Relaxed structures: InSe on MoTeS

In the stack, the two sheets are strained by up to about 3% to share a cell.

The stack (In6Mo4S4Se6Te4), relaxed in r2SCAN+rVV10:
24
Lattice="6.8287 0 0 -3.4144 5.9138 0 0 0 26.0638" pbc="T T F"
Te 0.004 1.972 7.023
Te 3.418 1.972 7.025
Te -1.705 4.928 7.024
Te 1.708 4.93 7.024
Mo 3.413 0.002 8.892
Mo -1.703 2.955 8.891
Mo 1.713 2.96 8.889
Mo -3.412 5.913 8.889
S 0.014 1.97 10.328
S 3.418 1.973 10.349
S -1.708 4.923 10.343
S 1.703 4.935 10.337
Se 2.588 0.175 13.683
Se -0.839 2.142 13.697
Se 2.59 4.106 13.687
In 0.309 0.168 14.997
In 3.719 2.14 15.007
In 0.308 4.114 14.998
In 0.306 0.169 17.784
In 3.719 2.14 17.785
In 0.306 4.112 17.784
Se 2.583 0.169 19.099
Se -0.83 2.141 19.098
Se 2.583 4.113 19.099
